Relaxed structures: amorphous SiO2/HfO2 with an oxide layer of 50% Ba and 50% Eu

Each slab has the added oxide between SiO2 below and HfO2 above. Learned potentials melted, quenched and relaxed it. DFT then relaxed only its middle, for up to 12 steps.

A slab (Ba4Eu4Hf24O106Si24), relaxed in r2SCAN:
162
Lattice="10.5 0 0 0 10.5 0 0 0 30" pbc="T T F"
O 4.412 6.795 5.489
O 7.144 5.593 5.59
O 6.762 8.245 5.628
O 9.366 8.758 5.637
O 7.743 0.365 5.823
O 1.712 7.989 5.819
O 1.966 5.513 6.025
Si 6.051 6.814 6.004
O 9.973 4.476 6.071
Si 2.872 6.86 6.209
Si 7.913 9.271 6.217
O 7.751 3.126 6.368
Si 8.308 4.665 6.394
O 5.55 1.588 6.498
Si 0.274 8.526 6.457
Si 7.18 1.645 6.698
Si 0.908 4.649 6.931
O 0.64 10.018 6.948
O 3.124 0.401 7.049
O 1.903 3.441 7.454
Si 4.538 0.977 7.616
O 5.881 6.712 7.616
O 10.245 7.582 7.656
O 8.402 5.485 7.791
O 3.268 7.054 7.787
Si 1.796 0.036 7.919
O 7.734 9.245 7.866
O 4.245 4.676 7.991
O 7.498 1.3 8.276
O 0.429 5.288 8.363
Si 4.544 6.226 8.374
Si 9.655 6.299 8.441
Si 3.195 3.532 8.466
O 5.365 10.351 8.467
O 4.045 2.17 8.574
O 1.057 1.199 8.814
Si 6.973 10.341 8.825
O 2.264 9.379 8.965
O 9.352 2.717 9.477
Si 10.499 1.731 9.929
O 9.139 6.695 9.897
O 2.711 3.831 9.961
O 4.702 6.194 9.954
Ba 7.303 3.64 10.313
O 7.359 10.283 10.374
O 9.986 0.256 10.472
O 6.709 7.654 10.594
Si 2.667 9.193 10.573
O 4.282 8.714 10.669
Si 5.134 7.373 10.991
Si 8.199 7.253 11.088
O 0.724 2.558 11.186
O 2.653 0.154 11.325
O 1.781 8.106 11.315
Si 8.743 10.221 11.323
Si 2.02 3.514 11.397
O 8.858 8.604 11.703
O 8.057 5.981 12.085
O 2.04 4.908 12.196
O 2.993 2.588 12.347
O 6.022 3.366 12.491
O 5.04 6.804 12.46
O 8.475 0.576 12.615
Si 2.86 0.972 12.734
Eu 4.184 4.86 13.228
Eu 1.377 6.985 13.173
Ba 6.109 9.614 13.33
O 4.181 0.621 13.523
Si 8.547 5.55 13.626
O 1.512 0.775 13.707
O 10.079 5.867 13.74
O 8.122 3.963 13.826
Si 6.609 3.14 13.995
Eu 9.505 1.856 14.288
O 3.061 6.329 14.415
O 7.152 1.755 14.646
O 7.61 6.412 14.616
O 1.843 8.762 14.694
O 5.366 3.74 14.901
Si 1.255 10.253 15.05
O 10.132 10.404 15.234
O 4.959 9.118 15.411
Hf 3.624 7.751 15.817
O 5.351 6.414 15.906
O 10.278 3.037 15.953
Ba 4.54 1.071 16.14
Si 6.956 6.254 16.102
O 1.98 0.427 16.341
O 2.693 3.338 16.605
O 7.25 4.8 16.82
Eu 4.452 4.579 16.957
O 7.563 7.411 17.05
O 3.04 6.286 17.238
O 2.73 8.739 17.329
Ba 8.382 9.936 17.286
Hf 0.95 3.506 17.376
O 5.903 2.592 18.234
O 0.639 5.429 18.331
O 0.403 9.043 18.413
Hf 2 10.411 18.373
O 0.95 1.813 18.499
O 5.67 8.834 18.531
Hf 1.934 7.29 18.616
Hf 7.276 4.046 18.73
O 5.67 5.534 18.696
O 3.792 0.698 18.954
O 9.133 3.361 19.048
Hf 6.879 7.304 18.998
O 9.006 0.448 19.607
O 8.169 5.705 19.596
O 8.328 8.432 19.561
O 3.664 3.633 19.724
O 2.717 8.98 19.739
Hf 4.912 2.088 19.944
O 3.023 6.465 19.989
Hf 10.209 1.929 20.109
Hf 10.092 5.371 20.055
Hf 4.642 9.226 20.135
Hf 9.985 9.192 20.192
Hf 4.487 5.327 20.307
O 0.419 7.219 20.465
O 0.851 0.265 20.649
O 6.183 3.726 20.613
O 5.759 0.326 20.695
O 0.603 3.763 20.703
O 5.691 7.324 20.686
O 4.739 2.015 22.304
O 9.993 2.013 22.28
O 4.738 5.514 22.302
O 9.992 5.512 22.279
O 4.738 9.013 22.303
O 9.991 9.013 22.28
O 2.021 2.007 22.489
O 7.266 2.016 22.487
O 2.02 5.508 22.486
O 7.265 5.513 22.488
O 2.021 9.009 22.489
O 7.263 9.014 22.49
Hf 0.906 0.258 22.767
Hf 6.151 0.265 22.785
Hf 0.906 3.758 22.765
Hf 6.151 3.764 22.785
Hf 0.906 7.259 22.765
Hf 6.151 7.263 22.785
Hf 3.486 2.007 23.887
Hf 8.743 2.013 23.867
Hf 3.485 5.508 23.884
Hf 8.743 5.512 23.867
Hf 3.486 9.008 23.887
Hf 8.742 9.012 23.867
O 10.034 0.263 24.235
O 10.037 3.76 24.235
O 10.035 7.263 24.234
O 2.338 0.258 24.308
O 4.781 0.262 24.259
O 7.595 0.266 24.302
O 2.338 3.758 24.302
O 4.782 3.761 24.261
O 7.597 3.765 24.303
O 2.338 7.257 24.303
O 4.782 7.259 24.26
O 7.596 7.263 24.302

A slab (Ba4Eu4Hf24O106Si24), relaxed in r2SCAN:
162
Lattice="10.5 0 0 0 10.5 0 0 0 30" pbc="T T F"
O 4.008 6.889 5.469
O 0.987 2.714 5.607
O 1.86 5.415 5.595
O 1.375 8.033 5.653
O 0.278 0.039 5.799
O 5.607 4.732 5.839
O 6.736 7.254 5.854
O 9.162 8.438 6.007
Si 2.464 6.873 6.065
O 5.872 1.86 6.19
Si 0.933 4.253 6.228
Si 5.41 6.345 6.163
O 9.908 4.815 6.334
Si 0.179 8.973 6.306
Si 1.073 1.298 6.458
O 6.916 9.828 6.452
Si 7.649 8.38 6.644
O 2.594 0.757 6.679
Si 6.163 3.413 6.656
O 7.766 3.491 6.675
Si 6.219 0.589 7.187
Si 8.824 4.387 7.474
O 2.664 7.051 7.685
O 1.383 4.031 7.758
O 5.21 6.527 7.761
O 4.829 0.07 7.883
O 0.377 8.959 7.904
O 0.527 1.597 7.988
Si 3.307 0.58 8.134
O 5.564 3.476 8.157
O 8.032 5.595 8.154
O 7.292 1.156 8.299
O 7.77 8.082 8.255
Si 3.836 6.4 8.612
Si 0.557 3.048 8.737
O 9.531 3.603 8.715
O 3.46 4.846 8.735
O 3.392 2.081 8.757
Si 4.21 3.451 9.021
O 2.446 10.055 9.097
Si 8.306 6.849 9.216
Si 10.124 9.201 9.37
O 9.711 7.625 9.712
O 8.757 10.085 9.69
Si 7.513 0.677 9.829
O 3.938 7.065 10.04
O 1.105 3.312 10.25
O 5.939 0.381 10.344
O 4.634 2.959 10.529
O 0.629 9.802 10.573
O 7.777 6.329 10.674
Si 2.333 9.862 10.687
O 7.982 1.803 10.879
Si 4.853 1.411 11.102
O 1.824 5.84 11.197
O 3.423 0.514 11.296
O 9.876 4.925 11.404
Si 3.072 6.897 11.431
Si 0.948 4.435 11.51
O 2.528 8.491 11.518
Si 8.375 5.325 11.907
O 7.386 4.042 12.018
Si 7.269 2.447 12.213
O 5.73 1.882 12.39
O 4.018 6.531 12.624
Ba 9.884 8.211 12.574
O 1.335 3.806 12.919
O 8.465 6.102 13.309
O 8.038 1.924 13.524
O 8.122 9.695 13.455
Ba 5.676 8.069 13.942
Si 7.675 0.478 14.304
O 0.67 7.172 14.35
O 6.098 0.355 14.643
Ba 2.969 5.311 14.684
Ba 0.893 1.928 14.932
O 3.399 8.252 14.97
Eu 9.636 5.837 15.526
O 8.633 0.729 15.637
O 5.429 5.835 15.665
Hf 1.674 8.239 15.759
O 0.455 9.861 16.121
O 10.037 3.652 16.175
O 8.647 7.758 16.311
O 5.998 3.096 16.367
Eu 5.059 0.938 16.486
O 2.365 3.458 16.479
Si 6.067 4.699 16.617
O 7.68 5.05 16.718
O 2.893 0.627 16.792
O 1.079 6.528 16.76
Hf 9.031 9.628 16.96
O 6.857 9.702 17.028
Eu 8.329 2.715 17.085
Eu 6.784 7.316 17.566
O 2.385 8.499 17.713
Hf 1.564 3.341 18.191
O 5.532 5.145 18.154
Hf 1.796 10.365 18.188
O 8.616 0.666 18.325
O 0.574 1.586 18.433
O 0.049 8.886 18.536
O 5.631 1.268 18.631
Hf 1.203 7.088 18.725
O 5.347 8.634 18.729
O 0.607 5.051 18.826
O 8.058 8.466 18.948
Hf 6.783 10.152 19.132
O 3.057 2.794 19.331
O 8.701 3.193 19.261
O 3.097 10.376 19.728
O 7.779 5.636 19.781
O 2.703 7.178 19.952
Hf 9.589 1.504 20.094
Hf 5.941 5.1 20.088
Hf 4.353 1.598 20.175
Hf 9.592 4.854 20.178
Hf 4.101 8.526 20.229
Hf 9.459 8.844 20.304
O 10.37 6.916 20.472
O 8.194 10.462 20.619
O 5.578 3.228 20.712
O 5.414 6.88 20.738
O 0.281 10.364 20.667
O 0.182 3.208 20.756
O 5.45 10.284 20.753
O 4.256 1.562 22.345
O 9.507 1.566 22.333
O 4.256 5.062 22.345
O 9.51 5.068 22.33
O 4.253 8.569 22.345
O 9.507 8.576 22.331
O 1.538 1.567 22.536
O 6.784 1.564 22.539
O 1.539 5.064 22.532
O 6.784 5.067 22.531
O 1.536 8.568 22.538
O 6.782 8.567 22.532
Hf 0.424 3.315 22.816
Hf 5.671 3.315 22.825
Hf 0.426 6.816 22.814
Hf 5.67 6.816 22.826
Hf 0.422 10.319 22.818
Hf 5.668 10.316 22.828
Hf 3.008 1.563 23.931
Hf 8.262 1.565 23.921
Hf 3.007 5.061 23.929
Hf 8.261 5.067 23.915
Hf 3.006 8.565 23.931
Hf 8.259 8.567 23.917
O 4.304 3.311 24.301
O 7.115 3.319 24.346
O 9.555 3.317 24.287
O 1.863 6.813 24.347
O 4.305 6.814 24.301
O 7.116 6.818 24.345
O 9.557 6.819 24.284
O 4.304 10.315 24.306
O 7.114 10.314 24.35
O 9.556 10.319 24.294
O 1.86 3.316 24.352
O 1.86 10.317 24.352

A slab (Ba4Eu4Hf24O106Si24), relaxed in r2SCAN:
162
Lattice="10.5 0 0 0 10.5 0 0 0 29" pbc="T T F"
O 7.545 0.778 5.021
O 10.329 0.141 5.137
O 1.851 8.677 5.248
O 4.796 1.503 5.364
O 2.276 0.732 5.514
O 6.737 3.185 5.533
O 2.401 5.958 5.466
Si 8.825 0.057 5.749
O 4.416 7.71 5.75
O 8.548 8.969 5.744
Si 6.364 1.635 5.778
Si 1.202 10.078 5.842
O 6.147 5.694 5.944
Si 2.773 7.508 5.902
O 2.776 3.269 6.024
Si 3.366 1.736 6.131
Si 2.027 4.667 6.434
O 0.393 4.509 6.481
Si 6.69 4.343 6.645
O 9.346 6.672 6.685
Si 5.548 6.995 6.706
Si 8.456 7.984 7.01
O 8.212 4.478 7.188
O 6.854 7.806 7.218
O 8.913 0.657 7.281
Si 9.656 5.201 7.296
O 6.475 1.238 7.36
O 0.888 9.844 7.432
O 2.497 7.604 7.501
O 3.584 1.217 7.647
O 5.593 3.934 7.787
O 2.55 5.073 7.922
O 4.798 6.534 8.066
Si 7.773 1.135 8.343
O 9.142 8.653 8.314
Si 3.217 6.475 8.412
Si 0.05 9.358 8.735
O 10.115 5.268 8.844
O 7.623 2.64 8.943
Si 3.911 0.899 9.177
Si 6.063 3.198 9.185
O 4.425 9.927 9.332
O 0.229 2.761 9.481
O 10.436 0.244 9.589
O 7.522 0.271 9.731
O 4.975 2.097 9.662
O 0.728 8.365 9.816
O 2.471 1.213 9.891
Ba 6.142 8.41 9.9
O 3.253 6.613 9.995
Si 10.285 4.202 10.088
Si 0.901 1.437 10.156
O 6.317 4.3 10.347
O 8.928 4.161 10.972
O 1.026 4.651 11.007
Si 7.211 0.625 11.405
Si 1.023 8.383 11.428
Si 7.408 3.866 11.529
Si 3.488 7.044 11.558
O 7.139 2.24 11.688
O 2.611 8.401 11.693
O 0.857 1.579 11.764
O 5.873 10.306 11.834
O 0.467 6.963 11.996
O 4.973 7.433 11.956
O 8.404 0.021 12.273
O 0.392 9.568 12.294
Si 1.222 5.51 12.37
O 2.838 5.842 12.456
O 7.122 4.71 12.832
Si 0.909 0.488 12.987
Hf 5.5 8.898 13.53
Ba 3.994 2.154 13.587
O 2.327 0.26 13.687
O 0.535 4.939 13.656
Ba 9.025 6.659 13.83
O 10.39 1.044 14.09
O 6.693 7.503 14.063
Hf 8.588 0.094 14.3
O 6.622 10.193 14.617
Eu 5.903 5.323 14.705
O 4.132 8.569 14.802
O 9.052 8.914 15.025
O 5.718 3.12 15.258
O 2.433 3.172 15.442
Ba 10.283 3.487 15.669
O 7.901 5.134 15.701
O 4.262 0.814 15.836
O 8.584 1.349 15.929
Eu 2.679 9.89 15.876
O 3.779 5.423 16.123
O 6.08 6.704 16.498
Eu 7.169 8.639 16.467
Si 3.083 4.03 16.613
Hf 5.56 1.851 16.743
O 2.599 8.112 17.26
O 6.616 0.169 17.5
O 4.13 3.121 17.537
Hf 4.31 6.904 17.538
Hf 7.412 5.457 17.622
Hf 8.523 0.888 17.778
O 1.906 4.356 17.772
O 9.099 9.518 17.793
O 9.254 4.681 17.962
O 5.268 8.603 17.968
O 2.052 0.142 18.123
O 7.316 2.633 18.178
O 8.06 7.179 18.269
O 5.483 5.229 18.365
O 10.063 1.903 18.675
O 5.025 1.491 19.068
Hf 2.054 8.794 19.131
Eu 1.93 2.07 19.246
O 0.524 7.116 19.192
O 3.262 6.836 19.303
Hf 5.558 10.05 19.277
Hf 5.361 3.495 19.415
Hf 9.032 3.477 19.424
Hf 1.779 5.562 19.43
Hf 9.223 8.349 19.404
O 7.425 9.618 19.934
O 3.52 4.101 19.979
O 0.383 4.16 20.019
O 7.247 4.328 19.981
O 0.293 9.555 19.962
O 3.702 9.62 19.989
O 1.999 2.967 21.582
O 5.5 2.966 21.579
O 9.002 2.968 21.577
O 1.992 8.218 21.574
O 5.501 8.216 21.574
O 9.011 8.218 21.574
O 1.999 0.245 21.769
O 5.5 0.242 21.77
O 9.002 0.245 21.766
O 1.997 5.492 21.77
O 5.498 5.491 21.771
O 8.999 5.494 21.766
Hf 0.247 4.376 22.062
Hf 3.746 4.377 22.064
Hf 7.25 4.378 22.061
Hf 0.25 9.626 22.059
Hf 3.747 9.631 22.058
Hf 7.253 9.629 22.056
Hf 1.999 1.711 23.164
Hf 5.5 1.713 23.161
Hf 9.002 1.712 23.159
Hf 1.996 6.965 23.158
Hf 5.499 6.964 23.158
Hf 9.001 6.964 23.157
O 0.245 3.004 23.535
O 3.749 3.007 23.537
O 7.251 3.006 23.532
O 0.25 8.255 23.537
O 3.745 8.257 23.526
O 7.252 8.256 23.526
O 0.249 0.561 23.587
O 3.749 0.565 23.585
O 7.251 0.564 23.584
O 0.246 5.812 23.586
O 3.748 5.817 23.586
O 7.25 5.816 23.584

A slab (Ba4Eu4Hf24O106Si24), relaxed in r2SCAN:
162
Lattice="10.5 0 0 0 10.5 0 0 0 29" pbc="T T F"
O 6.318 6.711 5.037
O 3.939 5.173 5.06
O 8.316 8.392 5.216
O 1.421 1.264 5.291
O 9.181 1.003 5.357
O 1.202 4.577 5.355
O 3.978 0.631 5.492
O 5.67 9.144 5.524
O 0.269 9.429 5.492
O 8.992 4.563 5.554
O 10.44 6.802 5.563
O 6.534 1.057 5.716
Si 5.37 5.598 5.729
Si 6.825 8.054 5.798
Si 0.126 0.5 5.875
O 6.305 4.277 5.885
Si 2.709 4.539 5.948
Si 9.786 8.22 5.922
Si 10.389 5.257 6.036
Si 5.329 0.082 6.166
Si 2.78 1.459 6.16
O 3.137 3.019 6.245
Si 7.97 1.132 6.439
Si 7.769 4.099 6.544
O 8.038 2.604 7.074
O 4.993 6.322 7.129
O 2.613 5.385 7.332
O 7.034 8.044 7.427
O 0.086 0.824 7.487
O 9.595 8.329 7.537
O 8.042 10.459 7.55
O 2.591 0.856 7.661
O 10.423 5.112 7.671
O 5.168 0.045 7.789
O 7.86 4.992 7.893
Si 8.206 8.943 8.116
Si 3.793 6.082 8.173
Si 1.27 0.757 8.588
O 3.126 7.544 8.598
Si 9.235 4.966 8.763
Si 4.806 0.501 9.303
O 1.506 9.757 9.275
O 9.492 3.554 9.545
O 4.543 5.599 9.558
Si 2.754 8.735 9.644
O 4.07 1.841 9.691
O 8.398 8.934 9.696
O 0.81 1.685 9.818
O 6.331 0.531 9.867
O 9.023 5.984 10.001
O 4.017 9.702 9.951
O 6.164 7.815 10.246
O 8.753 1.213 10.512
Si 9.94 2.357 10.525
Si 5.454 6.423 10.683
Si 7.493 8.464 10.928
Si 7.29 0.855 11.091
O 6.64 5.391 11.129
O 2.306 8.079 11.062
Si 8.247 5.806 11.466
Ba 4.298 3.397 11.556
O 2.36 5.443 11.837
O 7.319 9.816 11.841
O 4.508 6.818 11.923
O 8.159 7.394 11.917
O 10.341 2.506 12.051
Si 2.855 6.921 12.139
O 6.642 1.742 12.24
Ba 1.112 0.144 12.299
O 8.869 4.902 12.575
O 2.595 2.256 13.102
Ba 0.826 4.441 13.55
O 2.481 7.553 13.578
Eu 5.846 10.28 13.679
O 3.115 10.361 13.947
Ba 8.058 2.962 14.292
Si 3.211 1.469 14.377
O 4.834 1.681 14.519
O 5.187 8.46 14.737
O 7.28 0.294 15.126
Hf 3.328 8.603 15.162
O 10.308 3.147 15.488
O 2.406 1.795 15.726
O 10.201 0.141 15.78
O 8.102 7.989 16.282
O 3.281 7.144 16.449
Hf 0.525 1.767 16.556
Hf 8.501 9.877 16.606
Eu 5.653 1.43 16.661
O 3.963 9.899 16.705
O 7.49 2.708 16.759
O 4.683 3.691 16.957
O 6.568 5.817 17.084
Eu 5.646 7.963 17.166
O 6.726 10.077 17.651
Si 5.57 4.806 17.825
Hf 8.603 6.987 18.005
O 9.652 1.623 18.132
O 0.186 6.896 18.139
O 1.77 8.864 18.115
O 4.188 1.574 18.362
O 1.586 2.274 18.358
Hf 2.59 6.927 18.368
O 9.222 9.066 18.374
Hf 8.217 3.102 18.519
Hf 3.197 3.533 18.46
O 8.969 5.018 18.486
O 4.262 5.54 18.509
O 1.768 4.926 18.666
Hf 3.337 10.068 18.701
O 4.127 8.248 18.911
O 6.301 3.832 18.957
O 7.028 7.659 18.976
O 7.254 1.528 19.497
Hf 0.399 8.713 19.674
Hf 0.144 5.488 19.751
O 1.651 0.031 19.894
Hf 0.315 1.56 19.864
Eu 7.324 9.597 19.894
Hf 5.407 1.969 19.966
O 9.872 3.449 20.241
O 1.635 7.119 20.172
O 4.653 0.116 20.316
O 3.949 3.389 20.28
O 9.487 7.15 20.319
O 9.56 0.013 20.389
O 0.362 1.835 21.969
O 5.613 1.836 21.971
O 0.363 5.345 21.967
O 5.613 5.341 21.971
O 0.364 8.842 21.968
O 5.613 8.842 21.971
O 3.085 1.845 22.165
O 8.335 1.846 22.165
O 3.086 5.345 22.166
O 8.334 5.345 22.163
O 3.085 8.844 22.164
O 8.337 8.843 22.164
Hf 4.201 0.094 22.454
Hf 9.451 0.095 22.452
Hf 4.2 3.595 22.457
Hf 9.448 3.596 22.454
Hf 4.2 7.096 22.454
Hf 9.451 7.095 22.452
Hf 1.615 1.842 23.553
Hf 6.865 1.842 23.555
Hf 1.614 5.344 23.553
Hf 6.865 5.344 23.555
Hf 1.615 8.843 23.553
Hf 6.867 8.843 23.555
O 0.321 0.094 23.925
O 5.572 0.095 23.927
O 0.322 3.596 23.923
O 5.572 3.594 23.929
O 0.321 7.096 23.925
O 5.572 7.098 23.927
O 2.762 0.094 23.978
O 8.013 0.093 23.977
O 2.762 3.594 23.981
O 8.013 3.595 23.981
O 2.762 7.093 23.979
O 8.014 7.092 23.979

A slab (Ba4Eu4Hf24O106Si24), relaxed in r2SCAN:
162
Lattice="10.5 0 0 0 10.5 0 0 0 30" pbc="T T F"
O 1.486 5.811 5.419
O 1.448 0.438 5.713
O 2.027 2.975 5.675
O 0.643 8.482 5.776
O 9.312 0.175 6.094
O 3.98 1.221 6.09
Si 1.259 4.335 6.132
O 10.128 4.132 6.172
O 6.756 0.891 6.256
Si 1.515 7.2 6.328
O 5.111 9.277 6.337
Si 0.287 9.986 6.335
Si 2.407 1.551 6.409
O 3.102 7.544 6.542
Si 5.26 0.381 6.661
Si 8.188 0.898 7.068
Si 4.492 8.036 7.22
O 7.865 5.227 7.349
O 8.543 2.497 7.395
Si 9.067 4.085 7.427
O 5.612 6.841 7.415
O 1.867 4.511 7.636
O 0.76 6.857 7.734
O 2.063 1.444 8.039
O 0.387 9.993 7.958
Si 6.961 6.324 8.214
O 5.217 0.581 8.262
O 8.077 10.421 8.413
Si 0.943 5.465 8.555
O 7.754 7.709 8.647
O 10.018 4.666 8.678
O 4.125 8.691 8.677
Si 0.948 0.635 8.959
Si 7.807 9.144 9.361
Si 4.861 9.972 9.37
O 6.678 5.427 9.546
O 10.439 1.817 9.719
O 1.883 5.768 9.824
O 6.296 9.436 9.96
O 1.455 10.393 10.294
O 5.857 2.951 10.428
O 3.929 0.009 10.528
O 0.003 7.254 10.62
O 8.876 9.318 10.562
O 8.361 3.443 10.722
Si 6.814 4.218 10.695
Si 9.798 2.682 11.028
Si 1.53 6.873 10.97
O 2.534 8.131 10.992
Si 2.617 9.74 11.205
Si 9.394 8.052 11.543
Ba 6.909 0.903 11.649
O 0.329 3.81 11.631
O 8.042 7.219 11.684
Ba 3.957 3.325 12.044
O 6.243 4.921 12.054
O 9.518 1.593 12.256
O 1.744 5.988 12.309
O 5.031 8.963 12.525
Eu 6.255 7.143 12.762
O 2.691 10.14 12.756
Si 0.747 4.811 12.884
O 10.147 8.418 12.889
O 4.858 1.097 13.097
Si 4.247 10.089 13.408
O 1.785 3.893 13.743
O 10.13 5.519 13.766
Si 9.095 1.448 13.885
O 8.159 0.075 14.009
O 8.076 2.613 14.239
O 6.979 8.195 14.522
Hf 10.456 7.456 14.744
O 10.418 1.412 14.826
O 4.204 3.925 14.858
O 4.353 9.816 14.984
Si 2.628 3.656 15.136
Si 7.913 9.357 15.158
O 1.734 7.604 15.348
O 2.44 2.046 15.395
Ba 5.794 1.646 15.46
O 9.361 8.878 15.587
Si 1.064 1.371 16.011
Ba 9.287 4.111 16.075
O 2.035 4.485 16.37
O 10.266 6.386 16.421
O 7.044 9.975 16.422
Eu 5.103 8.375 16.544
O 1.392 10.44 16.618
Eu 5.084 4.988 16.795
O 6.676 6.565 16.788
O 3.71 6.721 16.875
O 6.709 3.387 17.113
O 0.59 2.368 17.212
Hf 1.649 6.634 17.166
O 3.81 9.162 18.242
O 3.716 4.311 18.398
Hf 2.027 10.056 18.444
Hf 1.898 3.377 18.472
O 1.22 8.182 18.476
O 2.965 1.496 18.582
O 8.729 4.931 18.573
O 1.037 5.19 18.624
Hf 7.606 6.715 18.579
O 8.862 8.315 18.559
O 8.402 1.673 18.67
Eu 7.465 10.093 18.721
Hf 7.317 3.426 19.002
O 6.156 8.119 18.955
O 6.187 5.289 19.189
O 0.485 10.419 19.717
O 5.624 0.024 19.896
O 0.518 3.081 19.944
O 5.661 2.917 19.991
Hf 4.491 4.841 20.145
Hf 10.144 8.397 20.097
Hf 4.555 8.65 20.051
Hf 4.258 1.465 20.159
Hf 9.752 1.508 20.169
Hf 10.1 5.092 20.151
O 3.811 6.746 20.438
O 8.516 6.681 20.545
O 3.168 3.264 20.634
O 0.548 6.752 20.61
O 3.156 10.157 20.584
O 8.64 10.217 20.632
O 8.561 3.286 20.667
O 4.461 1.477 22.241
O 9.708 1.486 22.23
O 4.465 4.979 22.239
O 9.71 4.984 22.233
O 4.465 8.471 22.244
O 9.712 8.48 22.234
O 1.934 1.472 22.425
O 7.18 1.487 22.433
O 1.934 4.971 22.427
O 7.182 4.989 22.438
O 1.938 8.47 22.432
O 7.183 8.483 22.436
Hf 3.05 3.223 22.719
Hf 8.296 3.236 22.718
Hf 3.052 6.72 22.722
Hf 8.298 6.735 22.722
Hf 3.051 10.223 22.724
Hf 8.295 10.236 22.716
Hf 0.461 1.474 23.813
Hf 5.712 1.481 23.827
Hf 0.462 4.972 23.817
Hf 5.712 4.982 23.829
Hf 0.463 8.472 23.818
Hf 5.714 8.479 23.831
O 1.61 3.22 24.24
O 4.418 3.231 24.196
O 6.861 3.233 24.249
O 9.668 3.231 24.189
O 1.607 6.719 24.241
O 4.415 6.723 24.204
O 9.666 6.73 24.195
O 1.606 10.222 24.241
O 4.415 10.229 24.203
O 6.857 10.233 24.246
O 9.665 10.235 24.188
O 6.86 6.735 24.255

A slab (Ba4Eu4Hf24O106Si24), relaxed in r2SCAN:
162
Lattice="10.5 0 0 0 10.5 0 0 0 30" pbc="T T F"
O 3.78 10.468 5.403
O 1.109 0.936 5.482
O 9.047 0.356 5.693
O 6.567 9.819 5.662
O 8.426 7.992 5.82
Si 2.573 0.771 6.163
Si 8.095 9.594 6.194
Si 10.237 1.318 6.317
O 10.096 2.97 6.327
O 6.473 6.124 6.319
Si 5.128 10.182 6.327
O 3.135 2.263 6.501
O 8.878 5.301 6.566
Si 7.968 6.648 6.676
O 5.051 3.951 6.847
O 5.435 1.147 7.009
O 4.681 8.892 7.213
Si 4.541 2.48 7.297
Si 9.962 4.317 7.289
Si 5.628 5.337 7.47
O 0.673 5.413 7.569
O 2.347 10.496 7.598
O 8.275 9.634 7.807
O 10.433 0.871 7.872
O 2.32 7.533 7.987
O 4.578 6.407 8.077
O 7.896 7.128 8.245
Si 3.906 7.888 8.226
Si 0.96 6.769 8.463
O 10.276 7.886 8.45
Si 1.273 0.52 8.703
O 9.624 3.639 8.736
O 6.603 4.826 8.668
Si 8.754 8.41 8.759
O 4.354 2.448 8.904
O 1.786 1.904 9.364
O 4.187 8.471 9.712
Si 3.125 2.615 9.919
O 1.148 9.905 9.869
O 2.779 4.172 10.039
O 1.216 6.257 9.986
Si 6.747 5.462 10.169
Si 9.183 3.939 10.253
O 8.548 8.766 10.303
O 8.371 5.368 10.414
O 6.188 6.955 10.427
O 8.281 2.752 10.816
Si 2.365 5.499 10.828
Si 4.753 7.569 10.95
O 3.682 6.35 11.107
O 3.514 1.961 11.345
O 10.403 4.158 11.254
O 6.062 4.598 11.333
O 7.477 0.436 11.507
Si 0.901 9.621 11.489
Si 8.537 9.7 11.67
O 9.991 10.408 11.753
Si 7.808 1.921 12.124
O 0.827 8.155 12.084
O 2.043 10.486 12.289
O 1.888 5.128 12.358
O 4.804 8.249 12.369
Si 2.523 1.496 12.553
O 6.304 2.419 12.576
Si 0.712 4.008 12.645
O 1.289 2.523 12.657
Ba 9.211 6.652 12.7
Si 6.082 4.032 12.864
O 8.09 8.832 12.912
Ba 5.528 10.411 13.329
O 8.739 1.917 13.416
O 4.764 4.46 13.674
O 7.316 4.476 13.847
O 3.327 1.494 13.926
O 10.407 4.502 13.923
Ba 3.458 6.673 14.066
Eu 9.271 3.049 15.23
O 0.964 2.288 15.608
O 5.207 2.347 15.695
Hf 3.048 2.496 15.67
Eu 5.903 4.526 15.74
O 5.607 6.752 15.66
O 5.588 9.53 15.672
Ba 0.666 10.415 16.209
O 3.446 4.354 16.315
Si 5.414 8.125 16.492
O 8.042 4.352 16.729
O 3.107 0.944 16.868
O 8.084 1.294 16.86
O 3.775 8.145 16.858
Eu 5.727 0.772 17.029
O 6.631 8.286 17.648
O 1.764 6.509 18.446
Eu 3.077 4.633 18.534
O 9.576 6.435 18.538
O 1.667 9.817 18.511
O 4.532 2.494 18.558
O 1.886 2.707 18.645
O 9.787 2.874 18.561
Hf 8.551 4.59 18.639
O 9.297 9.771 18.646
O 4.402 6.477 18.702
Hf 3.013 8.06 18.747
O 4.321 9.903 18.706
Hf 8.474 1.3 18.788
Hf 2.928 1.019 18.935
Hf 8.195 7.919 18.931
O 7.183 5.959 19.217
O 6.637 0.696 19.422
O 7.327 3.108 19.357
Hf 0.483 6.364 20.106
Hf 5.59 2.677 20.173
Hf 0.546 2.889 20.184
Hf 5.572 6.448 20.227
Hf 0.337 9.781 20.159
O 1.583 4.649 20.344
O 6.795 8.228 20.347
Hf 5.5 9.765 20.273
O 1.506 0.992 20.44
O 1.525 8.12 20.369
O 4.713 4.516 20.533
O 9.488 1.083 20.625
O 9.553 4.595 20.579
O 9.485 8.04 20.629
O 4.225 8.098 20.643
O 4.319 1.057 20.711
O 0.195 2.817 22.303
O 5.448 2.817 22.308
O 0.198 6.313 22.301
O 5.447 6.318 22.309
O 0.197 9.814 22.303
O 5.45 9.814 22.307
O 2.922 2.819 22.505
O 8.168 2.818 22.496
O 2.921 6.32 22.503
O 8.17 6.32 22.496
O 2.92 9.821 22.505
O 8.172 9.818 22.497
Hf 4.036 1.069 22.796
Hf 9.285 1.069 22.785
Hf 4.036 4.571 22.794
Hf 9.285 4.569 22.783
Hf 4.034 8.071 22.795
Hf 9.286 8.069 22.784
Hf 1.449 2.818 23.889
Hf 6.702 2.816 23.891
Hf 1.448 6.316 23.889
Hf 6.703 6.319 23.89
Hf 1.447 9.818 23.89
Hf 6.704 9.815 23.891
O 0.156 1.068 24.258
O 2.596 1.069 24.32
O 5.41 1.067 24.265
O 7.851 1.067 24.312
O 0.155 4.569 24.257
O 2.597 4.569 24.317
O 5.409 4.571 24.266
O 7.849 4.569 24.309
O 0.155 8.069 24.258
O 2.594 8.069 24.318
O 5.408 8.073 24.265
O 7.851 8.067 24.314
